Relaxed crystal structures

Sc2Ge2O7 (C2/m), relaxed in r2SCAN+rVV10:
{"group": "C2/m", "cell": {"a": 6.558, "b": 8.664, "c": 4.909, "beta": 102.56}, "sites": [["Sc", "4g", 0, 0.3088, 0], ["Ge", "4i", 0.2376, 0, 0.4047], ["O", "2c", 0, 0, 0.5], ["O", "4i", 0.4133, 0, 0.7304], ["O", "8j", 0.239, 0.1677, 0.2059]]}
